Relaxed structures from a DFT study of O on Te's site in free-standing monolayer GaTe

They can include metastable forms and reference structures, such as a clean host or a free molecule. Learned potentials proposed many of the starting structures, and made any amorphous part.

A slab (Ga72OTe71, charge +2), relaxed in r2SCAN+rVV10:
144
Lattice="24.3866 0 0 -12.1933 21.1194 0 0 0 21" pbc="T T F"
Te -0.018 2.325 7.901
Te 4.132 2.298 7.945
Te 1.966 5.912 7.965
Te -0.018 9.443 8.049
Te -10.14 19.891 8.029
Te 8.157 2.339 8.107
Te 12.224 2.352 8.146
Te 6.105 5.844 8.062
Te -2.069 5.905 8.082
Te 10.151 5.855 8.127
Te 14.208 5.858 8.138
Te 18.256 5.858 8.105
Te -4.086 9.426 8.076
Te 4.048 9.42 8.07
Te 8.115 9.374 8.13
Te 12.178 9.37 8.128
Te 16.241 9.38 8.115
Te -6.107 12.918 8.099
Te -2.037 12.933 8.105
Te 2.035 12.948 8.095
Te 6.088 12.903 8.124
Te 10.144 12.884 8.122
Te 14.215 12.885 8.109
Te -8.125 16.407 8.086
Te -4.053 16.43 8.102
Te 0.012 16.449 8.115
Te 8.117 16.409 8.12
Te 12.184 16.385 8.095
Te 4.079 16.45 8.127
Te -6.062 19.919 8.061
Te 10.132 19.902 8.071
Te -2.006 19.952 8.11
Te 2.058 19.966 8.132
Te 6.113 19.967 8.119
Te 16.307 2.36 8.165
Te 20.393 2.38 8.196
Ga 2.059 3.493 9.019
Ga 0.009 0.007 9.153
Ga 4.019 7.022 9.177
Ga 6.096 3.489 9.312
Ga -1.909 3.556 9.33
Ga -0.043 7.107 9.285
Ga 20.26 7.086 9.322
Ga 2.009 10.602 9.328
Ga 14.223 17.552 9.331
Ga -8.106 21.088 9.266
Ga 12.211 0.001 9.397
Ga 16.278 0.007 9.411
Ga 10.181 3.513 9.394
Ga 14.256 3.522 9.417
Ga 18.328 3.546 9.43
Ga 8.118 7.024 9.37
Ga 12.179 7.031 9.4
Ga 16.236 7.042 9.387
Ga 10.155 10.544 9.392
Ga 14.212 10.546 9.385
Ga -2.055 10.588 9.351
Ga 6.083 10.557 9.368
Ga 18.264 10.578 9.363
Ga 12.186 14.042 9.376
Ga -4.077 14.089 9.369
Ga -0.004 14.105 9.371
Ga 4.065 14.104 9.38
Ga 8.124 14.064 9.39
Ga 16.243 14.067 9.367
Ga -6.093 17.582 9.352
Ga -2.026 17.608 9.376
Ga 2.042 17.619 9.39
Ga 6.109 17.62 9.39
Ga 10.163 17.557 9.356
Ga -4.048 21.103 9.357
Ga 8.143 21.113 9.383
Ga 2.04 3.416 11.431
Ga 4.257 7.148 11.589
Ga 12.199 20.701 11.558
Ga 6.024 3.474 11.743
Ga 20.177 7.137 11.742
Ga -0.124 7.171 11.711
Ga -8.118 21.073 11.693
Ga 12.21 0.002 11.824
Ga 16.297 0.017 11.838
Ga 20.379 0.05 11.803
Ga 10.156 3.508 11.821
Ga 14.277 3.52 11.847
Ga -1.626 3.8 11.756
Ga 8.119 7.028 11.802
Ga 12.168 7.029 11.828
Ga 16.222 7.04 11.815
Ga 10.154 10.541 11.82
Ga 14.21 10.544 11.812
Ga -2.063 10.593 11.781
Ga 2.01 10.607 11.752
Ga 6.101 10.553 11.801
Ga 18.251 10.597 11.79
Ga 12.186 14.03 11.804
Ga -4.08 14.094 11.796
Ga -0.004 14.104 11.798
Ga 4.067 14.107 11.806
Ga 8.123 14.055 11.818
Ga 16.238 14.072 11.794
Ga 10.167 17.517 11.787
Ga 14.216 17.516 11.761
Ga -6.099 17.589 11.779
Ga -2.029 17.612 11.804
Ga 2.043 17.622 11.817
Ga 6.119 17.638 11.819
Ga -4.063 21.107 11.784
Ga 18.44 3.543 11.857
O 0.334 3.783 12.316
Te 3.898 2.305 12.956
Te 8.061 2.342 13.038
Te 20.66 2.42 12.99
Te 5.984 5.824 13.026
Te -2.136 6.034 13.021
Te 3.982 9.313 13.028
Te 0.004 9.428 13.049
Te -10.164 19.943 12.993
Te 10.215 19.934 13.039
Te -6.124 19.951 13.028
Te 12.207 2.348 13.086
Te 16.363 2.363 13.095
Te 1.398 5.442 13.082
Te 10.117 5.85 13.093
Te 14.206 5.869 13.099
Te 18.278 5.893 13.093
Te -4.096 9.437 13.054
Te 8.095 9.358 13.078
Te 12.177 9.374 13.09
Te 16.251 9.389 13.072
Te -6.114 12.929 13.066
Te -2.037 12.923 13.056
Te 2.033 12.917 13.059
Te 6.07 12.884 13.08
Te 10.147 12.884 13.085
Te 14.22 12.891 13.075
Te -8.135 16.429 13.056
Te -4.071 16.44 13.06
Te 0.005 16.442 13.071
Te 8.129 16.415 13.08
Te 12.198 16.39 13.064
Te 4.085 16.451 13.075
Te -2.038 19.958 13.072
Te 2.059 19.963 13.091
Te 6.167 19.991 13.091

A slab (Ga72OTe71, charge +2), relaxed in r2SCAN+rVV10:
144
Lattice="24.3866 0 0 -12.1933 21.1194 0 0 0 21" pbc="T T F"
Te 0.001 2.341 7.805
Te 4.068 2.342 8.116
Te 20.319 2.342 8.121
Te -6.078 19.932 8.144
Te 6.078 19.931 8.144
Te -10.153 19.952 8.143
Te 10.154 19.951 8.144
Te 8.115 2.348 8.228
Te 16.272 2.348 8.229
Te -2.038 5.853 8.159
Te 2.039 5.853 8.158
Te 6.11 5.866 8.184
Te 10.16 5.874 8.244
Te 14.227 5.875 8.243
Te 18.277 5.867 8.184
Te -4.079 9.378 8.229
Te 0 9.406 8.22
Te 4.079 9.377 8.231
Te 8.134 9.383 8.217
Te 12.194 9.383 8.232
Te 16.253 9.383 8.216
Te -6.101 12.899 8.22
Te -2.041 12.919 8.219
Te 2.041 12.919 8.22
Te 6.102 12.9 8.22
Te 10.157 12.891 8.245
Te 14.23 12.89 8.245
Te -8.124 16.424 8.224
Te -4.062 16.419 8.188
Te 0 16.426 8.2
Te 4.063 16.419 8.188
Te 8.124 16.424 8.223
Te 12.194 16.414 8.234
Te -2.032 19.936 8.218
Te 2.032 19.936 8.218
Te 12.193 2.351 8.276
Ga 0.001 0.12 9.264
Ga -1.931 3.433 9.268
Ga 1.934 3.433 9.269
Ga 4.088 0 9.386
Ga 20.298 -0.002 9.385
Ga 6.052 3.521 9.438
Ga 18.334 3.522 9.438
Ga 0.001 7.025 9.387
Ga 4.066 7.005 9.436
Ga 20.321 7.006 9.436
Ga -2.047 10.57 9.449
Ga 2.047 10.57 9.449
Ga -10.159 17.631 9.429
Ga -6.079 17.611 9.449
Ga 6.08 17.61 9.449
Ga 10.159 17.63 9.43
Ga -4.08 21.104 9.45
Ga 4.08 21.104 9.449
Ga 10.137 3.527 9.484
Ga 14.249 3.527 9.484
Ga 8.116 7.043 9.484
Ga 12.194 7.045 9.499
Ga 16.271 7.044 9.484
Ga 10.16 10.541 9.499
Ga 14.228 10.54 9.499
Ga 6.113 10.557 9.486
Ga 18.274 10.557 9.486
Ga -8.124 14.079 9.483
Ga -4.078 14.09 9.472
Ga -0.001 14.089 9.465
Ga 4.079 14.091 9.472
Ga 8.125 14.079 9.483
Ga 12.194 14.065 9.476
Ga -2.037 17.582 9.465
Ga 2.037 17.582 9.465
Ga 0 21.097 9.469
Ga 0.001 0.423 11.698
Ga -1.662 3.278 11.698
Ga 1.665 3.277 11.699
Ga 4.074 0.008 11.811
Ga 20.312 0.006 11.81
Ga 0.001 7.013 11.825
Ga 5.969 3.519 11.866
Ga 10.114 3.525 11.921
Ga 14.272 3.525 11.921
Ga 18.417 3.52 11.866
Ga 4.022 6.936 11.867
Ga 20.364 6.937 11.867
Ga 8.101 7.035 11.912
Ga 12.194 7.042 11.929
Ga 16.286 7.036 11.912
Ga 6.1 10.541 11.915
Ga 10.156 10.543 11.927
Ga 14.232 10.542 11.927
Ga 18.287 10.54 11.915
Ga -2.044 10.558 11.887
Ga 2.044 10.558 11.888
Ga -8.133 14.1 11.915
Ga -4.08 14.091 11.899
Ga -0.001 14.086 11.896
Ga 4.08 14.091 11.899
Ga 8.134 14.1 11.915
Ga 12.194 14.08 11.913
Ga -6.089 17.621 11.879
Ga -2.041 17.585 11.894
Ga 2.041 17.585 11.894
Ga 6.09 17.62 11.878
Ga -10.199 17.703 11.866
Ga 10.199 17.702 11.866
Ga -4.093 21.109 11.881
Ga 0 21.1 11.905
Ga 4.093 21.109 11.881
O 0.001 2.336 12.161
Te 3.847 2.339 13.035
Te 20.54 2.339 13.03
Te -1.934 5.668 12.995
Te 1.934 5.667 12.997
Te -10.259 20.135 13.004
Te 10.26 20.135 13.003
Te 8.035 2.342 13.115
Te 12.193 2.344 13.116
Te 16.351 2.342 13.114
Te -4.036 9.314 13.112
Te 4.037 9.313 13.111
Te 0 9.353 13.075
Te -2.039 12.903 13.137
Te 2.038 12.903 13.135
Te -8.159 16.495 13.112
Te 8.16 16.495 13.113
Te 12.194 16.47 13.101
Te -2.051 19.943 13.135
Te 2.051 19.943 13.135
Te -6.132 19.962 13.139
Te 6.132 19.961 13.138
Te 6.059 5.838 13.157
Te 18.328 5.839 13.157
Te 10.142 5.867 13.168
Te 14.245 5.868 13.168
Te 8.118 9.373 13.192
Te 12.194 9.384 13.195
Te 16.269 9.373 13.193
Te -6.095 12.905 13.168
Te 6.096 12.905 13.168
Te 10.159 12.911 13.161
Te 14.228 12.91 13.161
Te -4.078 16.433 13.164
Te 0 16.427 13.159
Te 4.079 16.433 13.164

A slab (Ga72OTe71, charge +2, net moment 2 μB), relaxed in r2SCAN+rVV10:
144
Lattice="24.3866 0 0 -12.1933 21.1194 0 0 0 21" pbc="T T F"
Te 0.004 2.353 7.802
Te 4.073 2.351 8.12
Te 20.336 2.353 8.148
Te -2.033 5.876 8.119
Te -10.157 19.964 8.147
Te 10.165 19.951 8.124
Te 8.127 2.356 8.193
Te 2.028 5.867 8.153
Te 6.116 5.868 8.203
Te 10.168 5.876 8.22
Te 14.223 5.887 8.242
Te 18.29 5.889 8.192
Te -4.062 9.386 8.189
Te -0.009 9.418 8.168
Te 8.147 9.395 8.239
Te 12.196 9.393 8.223
Te 16.26 9.393 8.219
Te -6.089 12.9 8.247
Te -2.03 12.918 8.188
Te 2.035 12.93 8.213
Te 6.112 12.922 8.234
Te 10.163 12.91 8.219
Te -4.048 16.429 8.213
Te 0.002 16.433 8.191
Te 4.067 16.429 8.19
Te 8.139 16.434 8.191
Te 12.186 16.425 8.207
Te 2.023 19.944 8.23
Te 6.088 19.932 8.174
Te -6.067 19.952 8.157
Te -2.029 19.953 8.193
Te 12.183 2.361 8.251
Te 16.267 2.36 8.267
Te 4.071 9.392 8.261
Te 14.223 12.901 8.253
Te -8.127 16.438 8.265
Ga -0.007 0.133 9.267
Ga 1.935 3.448 9.263
Ga -1.91 3.477 9.265
Ga 4.086 0.011 9.386
Ga 6.074 3.509 9.436
Ga 18.343 3.545 9.43
Ga -4.038 7.032 9.435
Ga 4.057 7.005 9.424
Ga -0.012 7.055 9.381
Ga -2.041 10.574 9.447
Ga 2.009 10.58 9.441
Ga -10.188 17.643 9.43
Ga -6.066 17.631 9.447
Ga 10.161 17.637 9.437
Ga 4.075 21.101 9.445
Ga 8.135 21.116 9.386
Ga 8.136 0.01 9.451
Ga 12.179 -0.002 9.471
Ga 10.133 3.534 9.485
Ga 14.218 3.541 9.48
Ga 8.138 7.042 9.478
Ga 12.185 7.056 9.497
Ga 16.271 7.053 9.479
Ga -6.083 10.539 9.482
Ga 14.229 10.545 9.496
Ga 6.118 10.576 9.477
Ga 10.179 10.573 9.496
Ga -8.125 14.075 9.479
Ga -4.045 14.085 9.469
Ga -0.01 14.095 9.463
Ga 4.069 14.098 9.469
Ga 8.147 14.106 9.484
Ga 12.183 14.087 9.479
Ga -2.015 17.613 9.466
Ga 2.034 17.582 9.465
Ga 6.101 17.592 9.451
Ga -0.007 0.442 11.697
Ga -1.644 3.322 11.695
Ga 1.669 3.293 11.695
Ga 4.072 0.018 11.812
Ga 20.34 0.005 11.814
Ga -0.012 7.041 11.81
Ga 8.121 0.014 11.879
Ga 12.178 0 11.902
Ga 5.991 3.506 11.863
Ga 10.11 3.531 11.914
Ga 14.24 3.539 11.92
Ga 18.426 3.544 11.867
Ga 4.015 6.933 11.864
Ga -3.994 6.963 11.86
Ga 8.123 7.034 11.908
Ga 16.285 7.045 11.909
Ga 12.184 7.052 11.924
Ga -6.069 10.52 11.912
Ga 14.232 10.547 11.924
Ga -2.037 10.56 11.875
Ga 2.007 10.567 11.881
Ga 6.105 10.559 11.915
Ga 10.175 10.576 11.923
Ga -8.134 14.095 11.92
Ga -4.046 14.084 11.899
Ga -0.01 14.091 11.891
Ga 4.071 14.098 11.897
Ga 8.156 14.127 11.912
Ga 12.183 14.104 11.911
Ga -6.078 17.639 11.884
Ga -2.02 17.614 11.893
Ga 2.038 17.585 11.894
Ga 6.111 17.603 11.879
Ga -10.23 17.715 11.868
Ga 10.199 17.709 11.864
Ga 4.088 21.106 11.887
O 0.005 2.353 12.158
Te 3.852 2.351 13.029
Te 20.549 2.354 12.999
Te -1.923 5.687 13.025
Te 1.923 5.684 12.986
Te -10.263 20.148 13
Te 10.274 20.141 13.026
Te 8.046 2.35 13.146
Te 12.182 2.354 13.137
Te 16.344 2.357 13.072
Te 6.067 5.841 13.128
Te 18.341 5.862 13.141
Te -4.016 9.32 13.145
Te 4.029 9.327 13.068
Te -0.008 9.359 13.108
Te -6.083 12.902 13.137
Te 2.033 12.91 13.133
Te 6.105 12.926 13.148
Te -4.063 16.44 13.139
Te -8.163 16.506 13.073
Te 8.172 16.506 13.147
Te 12.185 16.481 13.13
Te -6.121 19.982 13.127
Te 2.04 19.95 13.124
Te 6.14 19.961 13.111
Te 10.149 5.869 13.183
Te 14.24 5.88 13.163
Te 8.131 9.385 13.162
Te 12.196 9.393 13.198
Te 16.276 9.382 13.183
Te -2.026 12.897 13.158
Te 10.164 12.929 13.183
Te 14.22 12.919 13.152
Te 0.002 16.432 13.166
Te 4.082 16.441 13.16
Te -2.048 19.959 13.16

A slab (Ga72OTe71), relaxed in r2SCAN+rVV10:
144
Lattice="24.3866 0 0 -12.1933 21.1194 0 0 0 21" pbc="T T F"
Te 0.001 2.347 7.828
Te 4.065 2.344 8.145
Te 20.322 2.343 8.144
Te -2.03 5.868 8.144
Te 2.031 5.869 8.146
Te -10.158 19.947 8.145
Te 10.158 19.946 8.146
Te 8.122 2.348 8.219
Te 12.193 2.35 8.236
Te 16.264 2.348 8.217
Te 6.102 5.869 8.193
Te 10.161 5.865 8.231
Te 14.225 5.865 8.23
Te 18.286 5.869 8.191
Te -4.061 9.38 8.215
Te 0.001 9.409 8.16
Te 4.063 9.38 8.218
Te 8.128 9.387 8.232
Te 12.193 9.386 8.236
Te 16.259 9.387 8.228
Te -6.099 12.905 8.233
Te -2.033 12.911 8.215
Te 2.035 12.91 8.217
Te 6.1 12.905 8.236
Te 10.16 12.907 8.231
Te 14.226 12.907 8.229
Te -8.133 16.432 8.217
Te -4.062 16.423 8.216
Te 0.001 16.427 8.225
Te 4.062 16.422 8.218
Te 8.133 16.431 8.218
Te 12.193 16.421 8.192
Te -6.077 19.935 8.16
Te -2.028 19.946 8.217
Te 2.028 19.946 8.217
Te 6.077 19.934 8.16
Ga 0 0.118 9.279
Ga -1.929 3.46 9.279
Ga 1.93 3.461 9.28
Ga 6.067 3.521 9.444
Ga 18.32 3.52 9.442
Ga -4.05 7.014 9.441
Ga 4.051 7.014 9.444
Ga 0 7.056 9.399
Ga -10.176 17.624 9.443
Ga 10.176 17.624 9.444
Ga -8.114 21.112 9.4
Ga 8.114 21.111 9.399
Ga 10.152 3.517 9.489
Ga 14.235 3.517 9.488
Ga 8.121 7.035 9.48
Ga 12.194 7.037 9.491
Ga 16.266 7.035 9.478
Ga -6.089 10.553 9.485
Ga -2.021 10.557 9.459
Ga 2.022 10.556 9.462
Ga 6.089 10.553 9.489
Ga 10.159 10.561 9.492
Ga 14.228 10.561 9.49
Ga -8.131 14.089 9.486
Ga -4.062 14.081 9.481
Ga 0 14.078 9.479
Ga 4.062 14.081 9.484
Ga 8.131 14.089 9.489
Ga 12.194 14.089 9.479
Ga -6.094 17.611 9.46
Ga -2.034 17.601 9.48
Ga 2.034 17.601 9.48
Ga 6.094 17.61 9.462
Ga -4.072 21.112 9.462
Ga 0 21.117 9.484
Ga 4.073 21.112 9.462
Ga 0 0.431 11.708
Ga -1.657 3.304 11.708
Ga 1.657 3.305 11.709
Ga 4.064 0.001 11.822
Ga 20.323 0 11.822
Ga 0 7.039 11.821
Ga 12.194 -0.001 11.909
Ga 5.986 3.519 11.87
Ga 10.129 3.515 11.916
Ga 14.258 3.515 11.915
Ga 18.401 3.518 11.868
Ga -4.008 6.945 11.867
Ga 4.009 6.945 11.869
Ga 8.107 7.027 11.907
Ga 12.194 7.033 11.918
Ga 16.28 7.027 11.905
Ga -6.076 10.535 11.912
Ga -2.019 10.543 11.887
Ga 2.019 10.543 11.889
Ga 6.076 10.535 11.916
Ga 10.156 10.563 11.918
Ga 14.232 10.563 11.917
Ga -8.14 14.11 11.913
Ga -4.064 14.08 11.906
Ga 0 14.073 11.907
Ga 4.064 14.08 11.909
Ga 8.14 14.11 11.916
Ga 12.194 14.105 11.906
Ga -6.105 17.62 11.887
Ga -2.038 17.603 11.907
Ga 2.038 17.603 11.908
Ga 6.105 17.62 11.889
Ga -10.215 17.696 11.868
Ga 10.216 17.695 11.869
Ga -4.086 21.116 11.889
Ga 4.086 21.116 11.889
O -0.001 2.348 12.172
Te 3.849 2.346 13.023
Te 20.537 2.346 13.023
Te -1.925 5.682 13.023
Te 1.924 5.682 13.023
Te -10.267 20.132 13.023
Te 10.267 20.132 13.023
Te 8.046 2.346 13.135
Te 16.341 2.347 13.134
Te 18.329 5.844 13.149
Te -4.023 9.315 13.132
Te -0.001 9.349 13.143
Te 4.023 9.315 13.135
Te -8.17 16.497 13.133
Te 8.17 16.498 13.135
Te -6.13 19.965 13.144
Te 6.13 19.965 13.144
Te 12.194 2.349 13.162
Te 6.058 5.844 13.152
Te 10.147 5.863 13.17
Te 14.241 5.863 13.169
Te 8.119 9.376 13.17
Te 12.194 9.386 13.172
Te 16.269 9.376 13.167
Te -6.098 12.905 13.159
Te -2.034 12.89 13.157
Te 2.033 12.889 13.159
Te 6.098 12.905 13.162
Te 10.166 12.921 13.17
Te 14.223 12.921 13.168
Te -4.08 16.433 13.157
Te 0 16.426 13.162
Te 4.08 16.434 13.159
Te 12.194 16.471 13.151
Te -2.046 19.955 13.159
Te 2.047 19.956 13.159

A slab (Ga72OTe71, charge +1, net moment 1 μB), relaxed in r2SCAN+rVV10:
144
Lattice="24.3866 0 0 -12.1933 21.1194 0 0 0 21" pbc="T T F"
Te 0.002 2.343 7.828
Te 4.068 2.344 8.14
Te 20.32 2.342 8.136
Te 8.12 2.345 8.213
Te 12.193 2.346 8.228
Te 16.266 2.345 8.211
Te -2.032 5.854 8.167
Te 2.034 5.854 8.168
Te 6.106 5.862 8.189
Te 10.161 5.861 8.211
Te 14.225 5.861 8.209
Te 18.282 5.862 8.186
Te -4.067 9.38 8.224
Te 0 9.408 8.208
Te 4.069 9.379 8.23
Te 8.13 9.384 8.209
Te 12.193 9.382 8.206
Te 16.256 9.384 8.204
Te -6.097 12.906 8.214
Te -2.034 12.921 8.217
Te 2.036 12.92 8.22
Te 6.098 12.906 8.218
Te 10.157 12.902 8.213
Te 14.228 12.901 8.213
Te -8.126 16.429 8.23
Te -4.057 16.423 8.213
Te 0.001 16.43 8.222
Te 4.059 16.423 8.213
Te 8.125 16.429 8.227
Te 12.193 16.42 8.218
Te -6.074 19.937 8.172
Te -2.027 19.944 8.219
Te 2.028 19.943 8.218
Te 6.074 19.935 8.169
Te -10.153 19.954 8.169
Te 10.153 19.953 8.165
Ga -0.002 0.119 9.286
Ga -1.932 3.438 9.286
Ga 1.933 3.439 9.29
Ga 4.09 0.003 9.408
Ga 20.296 0.001 9.406
Ga 6.07 3.515 9.446
Ga 18.318 3.514 9.441
Ga 0 7.038 9.4
Ga 4.064 7.008 9.44
Ga 20.324 7.01 9.436
Ga -10.167 17.623 9.44
Ga 10.164 17.624 9.441
Ga 10.152 3.517 9.476
Ga 14.235 3.517 9.473
Ga 8.129 7.036 9.464
Ga 12.193 7.035 9.467
Ga 16.258 7.036 9.459
Ga -2.038 10.573 9.457
Ga 2.038 10.572 9.459
Ga 6.107 10.559 9.477
Ga 10.163 10.553 9.47
Ga 14.224 10.551 9.468
Ga 18.28 10.558 9.472
Ga -4.07 14.084 9.48
Ga 0 14.088 9.481
Ga 4.071 14.086 9.482
Ga 8.13 14.077 9.478
Ga 12.193 14.067 9.464
Ga 16.258 14.075 9.475
Ga -6.081 17.61 9.462
Ga -2.031 17.6 9.483
Ga 2.034 17.6 9.483
Ga 6.083 17.61 9.464
Ga -4.064 21.115 9.464
Ga 0.001 21.116 9.481
Ga 4.066 21.114 9.463
Ga -0.002 0.433 11.716
Ga -1.664 3.288 11.715
Ga 1.662 3.289 11.718
Ga 4.075 0.01 11.832
Ga 20.312 0.008 11.83
Ga 0 7.026 11.832
Ga 8.117 0.001 11.892
Ga 12.195 -0.001 11.908
Ga 16.272 -0.001 11.89
Ga 5.99 3.513 11.871
Ga 10.13 3.515 11.904
Ga 14.257 3.515 11.902
Ga 18.398 3.512 11.867
Ga 4.024 6.94 11.87
Ga 20.365 6.943 11.866
Ga 8.116 7.028 11.892
Ga 12.193 7.032 11.894
Ga 16.272 7.029 11.887
Ga 6.095 10.542 11.905
Ga 18.293 10.542 11.9
Ga -2.036 10.562 11.89
Ga 2.036 10.561 11.892
Ga 10.16 10.554 11.897
Ga 14.227 10.553 11.894
Ga -8.138 14.095 11.903
Ga -4.071 14.084 11.904
Ga 0 14.084 11.909
Ga 4.073 14.086 11.907
Ga 8.139 14.097 11.906
Ga 12.193 14.082 11.895
Ga -6.091 17.62 11.891
Ga -2.034 17.603 11.91
Ga 2.037 17.603 11.911
Ga 6.094 17.62 11.892
Ga -10.207 17.697 11.874
Ga 10.204 17.696 11.873
O -0.002 2.344 12.18
Te 3.853 2.349 13.042
Te 20.534 2.348 13.039
Te -1.934 5.676 13.007
Te 1.934 5.677 13.009
Te -10.262 20.132 13.013
Te 10.261 20.131 13.014
Te 8.051 2.349 13.136
Te 16.336 2.349 13.131
Te 12.194 2.351 13.15
Te 6.069 5.843 13.145
Te 18.318 5.843 13.139
Te 14.237 5.864 13.15
Te -4.035 9.319 13.113
Te 4.036 9.318 13.114
Te 0 9.356 13.1
Te -8.163 16.488 13.114
Te 8.164 16.488 13.121
Te 12.193 16.46 13.117
Te -6.122 19.965 13.143
Te 6.124 19.965 13.145
Te 10.151 5.863 13.153
Te 8.126 9.374 13.159
Te 12.194 9.382 13.154
Te 16.262 9.374 13.155
Te -6.1 12.903 13.161
Te -2.036 12.9 13.158
Te 2.037 12.901 13.157
Te 6.1 12.905 13.164
Te 10.164 12.91 13.157
Te 14.223 12.91 13.154
Te -4.075 16.431 13.164
Te 0.001 16.429 13.172
Te 4.077 16.432 13.168
Te -2.043 19.955 13.161
Te 2.045 19.955 13.162

A slab (Ga72OTe71), relaxed in HSE06:
144
Lattice="24.5458 0 0 -12.2729 21.2573 0 0 0 21" pbc="T T F"
Te 0 2.361 7.803
Te 4.094 2.359 8.123
Te 20.452 2.359 8.123
Te -2.045 5.909 8.124
Te 2.045 5.909 8.123
Te 0 9.472 8.147
Te -10.224 20.074 8.123
Te -6.116 20.064 8.146
Te 6.116 20.064 8.146
Te 10.224 20.074 8.123
Te 8.178 2.366 8.207
Te 12.273 2.37 8.228
Te 16.368 2.367 8.208
Te 6.145 5.909 8.186
Te 10.23 5.907 8.235
Te 14.317 5.907 8.236
Te 18.401 5.909 8.187
Te -4.093 9.442 8.209
Te 4.093 9.442 8.207
Te 8.185 9.448 8.235
Te 12.274 9.447 8.248
Te 16.361 9.448 8.237
Te -6.143 12.986 8.23
Te -2.05 12.994 8.201
Te 2.049 12.994 8.2
Te 6.143 12.986 8.228
Te 10.229 12.987 8.235
Te 14.318 12.987 8.236
Te -8.188 16.534 8.208
Te -4.09 16.528 8.201
Te 0 16.533 8.204
Te 4.09 16.528 8.199
Te 8.188 16.534 8.206
Te 12.273 16.523 8.186
Te -2.041 20.078 8.2
Te 2.041 20.078 8.199
Ga -0.001 0.115 9.247
Ga -1.944 3.485 9.245
Ga 1.945 3.485 9.245
Ga 6.106 3.542 9.424
Ga 18.44 3.542 9.425
Ga -4.076 7.06 9.425
Ga 0 7.1 9.374
Ga 4.076 7.06 9.424
Ga -2.036 10.626 9.441
Ga 2.037 10.626 9.439
Ga -10.242 17.74 9.424
Ga -6.134 17.723 9.44
Ga 6.135 17.723 9.438
Ga 10.242 17.739 9.424
Ga -8.171 21.25 9.373
Ga 8.17 21.25 9.373
Ga -4.098 21.25 9.439
Ga 4.098 21.25 9.439
Ga 10.218 3.54 9.478
Ga 14.328 3.54 9.478
Ga 8.174 7.081 9.475
Ga 12.273 7.083 9.495
Ga 16.372 7.081 9.476
Ga -6.129 10.621 9.48
Ga 6.13 10.621 9.477
Ga 10.226 10.63 9.494
Ga 14.321 10.63 9.496
Ga -8.184 14.181 9.479
Ga -4.089 14.172 9.463
Ga 0 14.169 9.453
Ga 4.09 14.172 9.461
Ga 8.185 14.181 9.477
Ga 12.273 14.18 9.475
Ga -2.047 17.715 9.453
Ga 2.048 17.715 9.452
Ga 0 21.255 9.462
Ga 0 0.44 11.7
Ga -1.668 3.326 11.699
Ga 1.668 3.325 11.699
Ga 4.085 0.003 11.822
Ga 20.461 0.002 11.822
Ga 0 7.079 11.823
Ga 12.273 -0.001 11.913
Ga 6.024 3.539 11.875
Ga 10.195 3.536 11.931
Ga 14.351 3.536 11.932
Ga 18.522 3.539 11.876
Ga -4.031 6.99 11.877
Ga 4.032 6.99 11.875
Ga 8.158 7.072 11.928
Ga 12.273 7.078 11.948
Ga 16.388 7.072 11.93
Ga -6.115 10.604 11.934
Ga -2.032 10.611 11.894
Ga 2.033 10.611 11.893
Ga 6.115 10.604 11.931
Ga 10.222 10.632 11.947
Ga 14.325 10.632 11.949
Ga -8.192 14.202 11.933
Ga -4.09 14.172 11.915
Ga 0 14.164 11.907
Ga 4.09 14.172 11.913
Ga 8.193 14.202 11.931
Ga 12.273 14.199 11.929
Ga -6.145 17.735 11.893
Ga -2.051 17.718 11.907
Ga 2.052 17.718 11.906
Ga 6.146 17.734 11.892
Ga -10.281 17.815 11.876
Ga 10.281 17.815 11.875
Ga -4.113 21.254 11.892
Ga 4.113 21.254 11.892
O 0 2.362 12.142
Te 3.869 2.361 13.017
Te 20.677 2.36 13.017
Te -1.933 5.714 13.019
Te 1.934 5.714 13.018
Te -10.337 20.269 13.018
Te 10.337 20.268 13.017
Te 8.096 2.359 13.136
Te 16.45 2.359 13.137
Te -4.045 9.374 13.138
Te 0.001 9.406 13.137
Te 4.046 9.374 13.136
Te -8.223 16.609 13.137
Te 8.223 16.609 13.136
Te -6.172 20.097 13.137
Te 6.173 20.097 13.136
Te 12.273 2.359 13.167
Te 6.09 5.878 13.154
Te 10.21 5.897 13.185
Te 14.336 5.896 13.186
Te 18.456 5.878 13.156
Te 8.166 9.436 13.185
Te 12.273 9.447 13.197
Te 16.379 9.436 13.187
Te -6.134 12.992 13.169
Te -2.044 12.974 13.155
Te 2.045 12.974 13.154
Te 6.134 12.992 13.167
Te 10.229 13.01 13.185
Te 14.316 13.01 13.187
Te -4.105 16.543 13.155
Te 0 16.533 13.153
Te 4.105 16.542 13.153
Te 12.273 16.587 13.155
Te -2.06 20.084 13.154
Te 2.061 20.084 13.154
